Relaxed crystal structures

MnIrS4 (P21/c), relaxed in r2SCAN:
{"group": "P2_1/c", "cell": {"a": 5.543, "b": 5.542, "c": 5.546, "beta": 90.52}, "sites": [["Mn", "2a", 0, 0, 0], ["Ir", "2d", 0.5, 0, 0.5], ["S", "4e", 0.105, 0.1222, 0.6238], ["S", "4e", 0.3712, 0.6097, 0.6086]]}

LiAlS4 (P21/c), relaxed in r2SCAN:
{"group": "P2_1/c", "cell": {"a": 5.799, "b": 5.932, "c": 5.909, "beta": 89.3}, "sites": [["Li", "2a", 0, 0, 0], ["Al", "2d", 0.5, 0, 0.5], ["S", "4e", 0.1129, 0.0914, 0.6008], ["S", "4e", 0.4023, 0.6077, 0.6039]]}

MgBeS4 (P21/c), relaxed in r2SCAN:
{"group": "P2_1/c", "cell": {"a": 5.794, "b": 5.836, "c": 5.85, "beta": 90.18}, "sites": [["Mg", "2a", 0, 0, 0], ["Be", "2d", 0.5, 0, 0.5], ["S", "4e", 0.1231, 0.0893, 0.595], ["S", "4e", 0.4145, 0.614, 0.6091]]}

AlSiS4 (I-4), relaxed in r2SCAN:
{"group": "I-4", "cell": {"a": 5.328, "c": 9.432}, "sites": [["Si", "2a", 0, 0, 0], ["Al", "2c", 0, 0.5, 0.25], ["S", "8g", 0.242, 0.2301, 0.124]]}

BaMgS4 (P21/c), relaxed in r2SCAN:
{"group": "P2_1/c", "cell": {"a": 7.295, "b": 6.29, "c": 6.343, "beta": 100.87}, "sites": [["Ba", "2a", 0, 0, 0], ["Mg", "2d", 0.5, 0, 0.5], ["S", "4e", 0.1408, 0.0286, 0.5765], ["S", "4e", 0.4448, 0.6085, 0.5974]]}

MgSiS4 (C2/m), relaxed in r2SCAN:
{"group": "C2/m", "cell": {"a": 12.16, "b": 7.727, "c": 6.705, "beta": 126.78}, "sites": [["Mg", "4e", 0.25, 0.25, 0], ["Si", "4i", 0.1443, 0, 0.3473], ["S", "4i", 0.2966, 0, 0.2918], ["S", "4i", 0.2, 0, 0.7062], ["S", "8j", 0.0168, 0.2328, 0.1712]]}

AlBS4 (C2/m), relaxed in r2SCAN:
{"group": "C2/m", "cell": {"a": 11.259, "b": 7.1, "c": 6.226, "beta": 126.28}, "sites": [["Al", "4e", 0.25, 0.25, 0], ["B", "4i", 0.1325, 0, 0.3391], ["S", "4i", 0.2882, 0, 0.2875], ["S", "4i", 0.2037, 0, 0.7038], ["S", "8j", 0.0184, 0.2319, 0.1822]]}

MgBeS4 (P21), relaxed in r2SCAN:
{"group": "P2_1", "cell": {"a": 5.687, "b": 5.943, "c": 6.083, "beta": 89.33}, "sites": [["Mg", "2a", 0.0001, 0, 0.7475], ["Be", "2a", 0.5289, 0.0456, 0.3029], ["S", "2a", 0.1235, 0.0907, 0.345], ["S", "2a", 0.8763, 0.9147, 0.1582], ["S", "2a", 0.5917, 0.3725, 0.166], ["S", "2a", 0.5888, 0.1077, 0.6405]]}

MgAlS4 (P-1), relaxed in r2SCAN:
{"group": "P-1", "cell": {"a": 5.928, "b": 6.125, "c": 6.006, "alpha": 84.01, "beta": 92.59, "gamma": 93.55}, "sites": [["Mg", "1a", 0, 0, 0], ["Mg", "1g", 0, 0.5, 0.5], ["Al", "1f", 0.5, 0, 0.5], ["Al", "1e", 0.5, 0.5, 0], ["S", "2i", 0.1113, 0.1007, 0.5894], ["S", "2i", 0.8868, 0.5941, 0.8967], ["S", "2i", 0.382, 0.6504, 0.6488], ["S", "2i", 0.5867, 0.1125, 0.8845]]}

LiAlS4 (P21/c), relaxed in r2SCAN:
{"group": "P2_1/c", "cell": {"a": 7.127, "b": 4.76, "c": 6.875, "beta": 114.91}, "sites": [["Al", "2a", 0, 0, 0], ["Li", "2d", 0.5, 0, 0.5], ["S", "4e", 0.812, 0.1635, 0.2024], ["S", "4e", 0.2815, 0.1884, 0.6826]]}
